Relaxed structures: amorphous Fe76Co13Nb11

A learned potential made each cell by melting and quenching, and DFT then relaxed it at 0 K.

A cell of the glass, with its volume free (13 Co, 76 Fe and 11 Nb atoms), relaxed in r2SCAN:
100
Lattice="10.7625 0 0 0 10.7625 0 0 0 10.7625" pbc="T T T"
Fe 3.223 1.368 0.017
Fe 5.392 5.773 0.056
Fe 9.586 6.786 0.057
Fe 4.188 9.739 0.105
Fe 9.78 2.571 0.177
Fe 8.019 4.772 0.302
Fe 5.087 3.337 0.495
Fe 8.208 9.315 0.457
Co 2.695 3.931 0.6
Fe 7.245 2.574 0.832
Fe 0.104 4.767 0.924
Fe 7.205 7.224 0.909
Nb 1.558 8.423 0.851
Fe 2.679 6.144 1.076
Fe 4.582 7.622 1.4
Fe 6.096 9.526 1.426
Fe 10.516 10.515 1.47
Fe 5.169 0.944 1.619
Fe 0.972 2.317 1.678
Co 9.622 8.351 1.938
Nb 8.132 0.599 1.954
Nb 2.47 0.049 2.108
Fe 3.511 2.588 2.224
Fe 6.673 5.233 2.338
Nb 9.171 3.524 2.424
Fe 4.282 5.035 2.454
Fe 8.878 6.106 2.477
Fe 0.513 6.623 2.514
Fe 6.152 2.87 3.014
Fe 1.749 4.501 3.028
Fe 2.796 7.719 3.098
Fe 7.349 8.418 3.103
Fe 4.544 9.514 3.316
Fe 0.658 9.123 3.373
Fe 6.402 0.181 3.741
Fe 0.062 0.746 3.699
Fe 5.276 7.128 3.683
Co 4.307 1.191 3.968
Fe 2.042 2.075 4.05
Fe 8.917 10.075 4.022
Fe 8.288 1.873 4.29
Co 10.611 2.958 4.327
Fe 9.551 7.704 4.272
Fe 3.865 3.485 4.412
Fe 10.301 5.315 4.455
Fe 5.766 4.845 4.633
Fe 2.473 10.498 4.644
Fe 8.087 4.269 4.71
Fe 3.393 5.841 4.69
Co 7.499 6.599 4.811
Nb 1.086 7.183 5.306
Co 6.257 8.87 5.318
Co 6.016 2.423 5.356
Fe 3.519 8.371 5.412
Fe 1.75 4.197 5.552
Fe 0.366 9.68 5.643
Fe 7.262 0.382 5.904
Fe 4.81 10.648 5.906
Fe 9.62 0.917 6.005
Co 5.162 6.719 6.042
Fe 1.072 1.554 6.226
Fe 3.439 1.851 6.394
Nb 8.773 8.94 6.405
Fe 10.221 3.619 6.45
Fe 9.046 6.023 6.521
Fe 8.026 2.806 6.898
Nb 4.434 4.196 6.893
Co 6.941 4.978 6.922
Fe 2.523 10.228 6.976
Co 0.554 5.686 7.16
Fe 2.92 6.25 7.292
Fe 6.971 7.52 7.266
Fe 5.939 1.713 7.637
Fe 4.275 8.536 7.731
Fe 1.773 3.745 7.847
Fe 6.318 9.835 7.753
Fe 1.55 8.139 7.853
Fe 8.261 0.497 8.001
Nb 0.034 10.305 8.077
Fe 9.92 7.387 8.294
Fe 10.288 2.063 8.374
Fe 5.253 6.294 8.39
Co 4.238 0.198 8.506
Fe 2.023 1.35 8.493
Nb 9.487 4.542 8.894
Fe 4.041 2.634 8.975
Fe 8.245 8.988 8.996
Fe 6.203 4.094 9.095
Fe 7.596 6.422 9.256
Fe 7.914 2.489 9.369
Fe 3.563 4.915 9.438
Fe 2.317 9.771 9.479
Nb 1.189 6.047 9.635
Fe 3.477 7.429 9.792
Co 5.911 8.276 9.81
Fe 1.141 3.118 9.986
Nb 6.362 0.483 10.053
Fe 9.183 0.424 10.159
Fe 10.459 8.936 10.159
Co 0.828 0.693 10.42

A cell of the glass, with its volume free (13 Co, 76 Fe and 11 Nb atoms), relaxed in r2SCAN:
100
Lattice="10.792 0 0 0 10.792 0 0 0 10.792" pbc="T T T"
Fe 9.087 0.377 0.101
Fe 6.695 3.642 0.075
Fe 1.228 7.139 0.136
Fe 10.444 9.008 0.176
Nb 7.46 9.037 0.314
Fe 4.546 2.252 0.62
Fe 10.698 5.069 0.64
Fe 9.083 7.011 0.628
Fe 6.739 1.051 0.663
Nb 8.947 2.83 1.382
Co 4.877 4.812 1.395
Nb 4.622 9.984 1.408
Co 0.145 0.86 1.47
Fe 7.791 5.19 1.598
Fe 2.095 5.443 1.742
Fe 3.242 7.675 1.743
Nb 1.592 9.682 1.748
Fe 0.84 3.109 1.951
Nb 5.899 7.134 2.126
Fe 2.614 1.312 2.199
Fe 6.339 3.102 2.329
Fe 9.549 9.706 2.344
Fe 0.403 7.321 2.454
Fe 6.858 9.551 2.692
Fe 3.47 3.513 2.778
Co 5.238 1.169 2.867
Fe 9.868 5.219 2.871
Fe 8.606 7.522 2.869
Fe 7.696 0.978 2.999
Fe 10.035 1.388 3.56
Fe 3.488 6.011 3.565
Fe 8.272 3.376 3.72
Fe 3.463 10.396 3.699
Fe 1.209 4.697 3.813
Fe 7.31 5.579 3.92
Fe 4.736 8.274 3.986
Fe 2.254 8.313 4.08
Fe 0.577 10.28 4.163
Fe 5.473 3.952 4.306
Nb 1.685 2.21 4.362
Fe 8.655 10.003 4.546
Fe 7.225 7.963 4.716
Fe 10.315 8.134 4.682
Fe 4.199 1.805 4.842
Fe 5.976 10.292 4.763
Co 10.21 3.441 4.871
Fe 6.623 1.804 5.098
Fe 5.323 6.194 5.137
Co 1.317 6.524 5.136
Fe 9.423 5.862 5.159
Fe 3.226 4.354 5.317
Co 2.293 0.099 5.737
Fe 8.933 1.487 5.691
Fe 3.903 9.333 5.932
Fe 7.841 3.888 5.972
Fe 3.371 6.783 6.27
Fe 0.387 1.487 6.449
Fe 1.618 8.738 6.413
Co 7.134 6.023 6.533
Co 5.796 8.154 6.531
Nb 0.931 4.339 6.57
Fe 10.284 9.897 6.566
Co 2.796 2.253 6.734
Fe 8.625 7.969 6.743
Fe 7.684 10.326 6.772
Nb 5.197 3.495 6.886
Fe 0.061 7.035 7.02
Nb 5.113 0.412 7.201
Fe 7.414 1.984 7.435
Fe 9.2 5.416 7.566
Co 9.622 3.166 7.82
Fe 2.981 4.409 8.07
Fe 9.593 0.829 8.233
Fe 5.166 6.354 8.19
Fe 3.848 8.648 8.222
Fe 2.422 10.778 8.159
Fe 7.058 4.388 8.472
Fe 1.256 2.369 8.554
Nb 2.12 6.707 8.554
Fe 6.341 8.967 8.58
Fe 0.769 8.922 8.688
Fe 7.666 6.99 8.841
Fe 3.641 2.118 8.913
Fe 9.054 9.254 8.87
Fe 0.446 4.747 9.079
Fe 7.309 0.208 9.156
Fe 5.898 2.125 9.253
Fe 10.096 6.95 9.303
Co 4.779 4.277 9.6
Fe 8.313 2.359 9.678
Fe 0.5 0.211 9.821
Fe 4.773 10.664 9.751
Fe 8.817 4.794 10
Co 10.648 2.605 10.324
Fe 2.681 9.103 10.285
Co 5.091 8.139 10.382
Fe 6.345 6.051 10.532
Fe 3.721 6.28 10.586
Fe 2.566 0.89 10.678
Nb 2.424 3.774 10.684

A cell of the glass, with its volume free (13 Co, 76 Fe and 11 Nb atoms), relaxed in r2SCAN:
100
Lattice="10.7954 0 0 0 10.7954 0 0 0 10.7954" pbc="T T T"
Fe 1.293 2.769 0.188
Co 3.807 2.015 0.276
Co 3.404 7.94 0.338
Fe 3.467 10.329 0.287
Fe 4.562 4.253 0.364
Nb 5.737 6.474 0.534
Fe 6.276 2.339 0.739
Fe 7.871 8.695 0.747
Fe 8.142 0.619 0.896
Fe 9.009 2.947 0.9
Fe 10.73 4.771 1.053
Fe 10.189 7.612 1.101
Fe 5.398 9.08 1.225
Fe 10.693 1.025 1.283
Fe 1.21 9.585 1.311
Co 8.471 5.895 1.566
Co 1.628 6.963 1.614
Co 5.137 0.499 1.895
Fe 2.417 1.19 1.991
Fe 6.76 4.297 2.051
Nb 2.462 4.235 2.17
Fe 9.679 9.815 2.258
Fe 4.042 7.445 2.53
Fe 4.646 2.791 2.696
Fe 0.36 2.898 2.652
Fe 6.489 7.48 2.726
Fe 3.106 9.615 2.67
Co 4.785 5.218 2.758
Fe 7.301 10.009 2.921
Fe 6.83 1.789 3.165
Fe 8.75 3.681 3.235
Fe 8.835 7.827 3.194
Fe 9.178 1.217 3.326
Fe 0.681 0.296 3.535
Nb 10.475 5.657 3.554
Nb 0.758 8.351 3.638
Fe 2.626 6.21 3.816
Fe 5.197 9.319 3.856
Fe 4.176 0.695 4.032
Fe 7.649 5.917 3.99
Fe 2.203 2.134 4.351
Fe 6.414 3.991 4.575
Fe 1.529 4.466 4.693
Fe 9.333 9.823 4.661
Fe 3.86 3.97 4.761
Fe 5.051 6.397 4.751
Fe 10.505 2.977 4.893
Fe 3.391 8.146 5.032
Fe 2.374 10.369 5.112
Fe 7.01 0.049 5.291
Nb 7.01 8.257 5.276
Fe 5.485 2.036 5.427
Fe 8.162 2.15 5.379
Fe 8.705 4.504 5.555
Fe 1.218 6.856 5.69
Fe 9.356 7.093 5.664
Fe 0.568 9.172 6.123
Nb 0.161 0.892 6.188
Fe 6.764 5.731 6.383
Fe 3.218 1.687 6.539
Fe 10.79 5.045 6.496
Fe 3.379 5.739 6.543
Nb 4.532 10.126 6.485
Co 1.652 3.432 6.717
Fe 4.874 3.743 7.017
Fe 8.983 9.382 6.951
Co 5.128 7.469 7.214
Co 8.511 0.857 7.341
Fe 9.775 2.92 7.348
Fe 7.218 3.4 7.307
Fe 2.607 8.045 7.323
Fe 6.131 1.213 7.604
Co 10.618 7.528 7.641
Fe 6.668 9.614 7.685
Co 7.654 7.402 7.765
Fe 2.129 10.377 7.785
Nb 8.91 5.316 8.134
Fe 1.486 5.896 8.202
Fe 1.362 1.86 8.367
Co 10.62 10.293 8.462
Fe 5.964 5.458 8.718
Fe 3.747 1.078 8.835
Nb 3.119 3.868 8.881
Fe 4.096 9.189 8.954
Fe 3.787 6.636 9.121
Fe 0.255 3.942 9.188
Co 5.473 2.879 9.277
Fe 9.224 8.295 9.312
Fe 8.205 10.47 9.329
Fe 7.796 2.118 9.459
Fe 6.184 8.141 9.528
Fe 10.061 1.539 9.72
Nb 1.402 8.351 9.678
Fe 10.537 6.21 9.989
Nb 5.848 0.144 10.103
Fe 1.486 0.381 10.22
Fe 8.045 6.557 10.206
Fe 7.274 4.296 10.388
Fe 2.101 5.503 10.613
Fe 10.087 9.95 10.74

A cell of the glass, with its volume free (13 Co, 76 Fe and 11 Nb atoms), relaxed in r2SCAN:
100
Lattice="10.7867 0 0 0 10.7867 0 0 0 10.7867" pbc="T T T"
Fe 10.595 0.061 0.051
Co 8.706 2.128 0.154
Fe 2.518 6.79 0.178
Nb 4.411 5.199 0.449
Fe 0.865 8.624 0.45
Fe 7.931 10.756 0.507
Fe 4.598 2.193 0.646
Co 5.089 7.845 0.917
Fe 9.287 7.106 1.007
Fe 10.298 3.629 1.134
Fe 5.242 10.487 1.228
Fe 2.736 0.215 1.257
Fe 0.884 1.784 1.322
Fe 7.18 8.591 1.321
Fe 0.683 5.98 1.41
Co 6.675 1.701 1.484
Fe 7.005 5.843 1.53
Fe 2.8 3.134 1.777
Fe 9.459 9.376 1.797
Fe 7.907 3.625 1.893
Fe 2.98 8.325 2.074
Nb 9.387 1.243 2.49
Co 9.382 5.398 2.525
Fe 5.245 3.811 2.563
Fe 0.795 10.225 2.57
Fe 2.852 5.571 2.721
Fe 5.098 6.594 2.794
Co 7.267 10.489 3.015
Fe 4.579 1.307 3.095
Nb 0.813 3.909 3.31
Nb 0.571 7.698 3.324
Nb 8.18 7.642 3.426
Fe 5.419 9.036 3.376
Fe 1.967 1.355 3.552
Fe 6.935 2.334 3.692
Fe 3.111 9.976 3.856
Fe 9.283 3.366 4.024
Nb 7.064 5.041 4.034
Fe 9.498 9.909 4.114
Fe 3.36 3.233 4.206
Fe 3.276 7.575 4.396
Fe 4.415 5.247 4.692
Fe 10.645 1.398 4.847
Fe 9.846 5.865 4.755
Fe 5.899 0.411 5.049
Co 5.763 7.265 5.023
Fe 8.267 1.073 5.069
Fe 2.018 5.377 5.107
Fe 0.867 9.981 5.178
Fe 7.347 9.115 5.364
Fe 5.519 2.931 5.464
Fe 3.519 0.883 5.577
Co 9.759 8.183 5.659
Fe 1.76 2.472 5.894
Fe 4.728 9.281 5.864
Fe 0.075 4.088 5.973
Fe 7.855 6.716 6.034
Fe 1.199 7.568 6.038
Nb 8.215 3.895 6.316
Fe 5.945 5.285 6.489
Fe 9.344 10.388 6.573
Fe 2.419 9.563 6.845
Fe 3.701 3.913 6.868
Nb 3.726 6.831 6.882
Co 7.444 1.514 7.148
Fe 9.862 2.148 7.077
Fe 9.929 6.315 7.108
Fe 1.387 5.577 7.444
Fe 6.83 10.109 7.363
Fe 0.676 0.566 7.501
Fe 5.156 1.146 7.49
Fe 6.119 7.656 7.527
Fe 8.424 8.268 7.937
Fe 0.054 8.965 7.944
Fe 2.907 1.217 7.951
Co 6.083 3.336 7.957
Fe 1.564 3.229 8.176
Fe 4.255 9.478 8.234
Fe 7.825 5.413 8.268
Fe 10.176 4.335 8.433
Fe 5.323 5.335 8.752
Fe 2.124 7.865 8.75
Fe 8.867 0.315 8.908
Fe 8.26 2.972 8.884
Co 2.952 5.34 9.054
Fe 4.052 3.119 9.26
Co 4.46 7.354 9.449
Fe 1.778 10.249 9.419
Fe 10.607 2.264 9.604
Nb 10.628 6.615 9.6
Fe 6.438 1.43 9.725
Nb 6.33 9.53 9.729
Co 4.217 0.5 9.846
Nb 7.122 6.846 10.068
Co 2.12 1.735 10.157
Fe 9.163 8.909 10.179
Fe 6.529 3.846 10.577
Fe 1.52 4.193 10.572
Fe 8.855 4.883 10.617
Fe 3.471 9.13 10.602
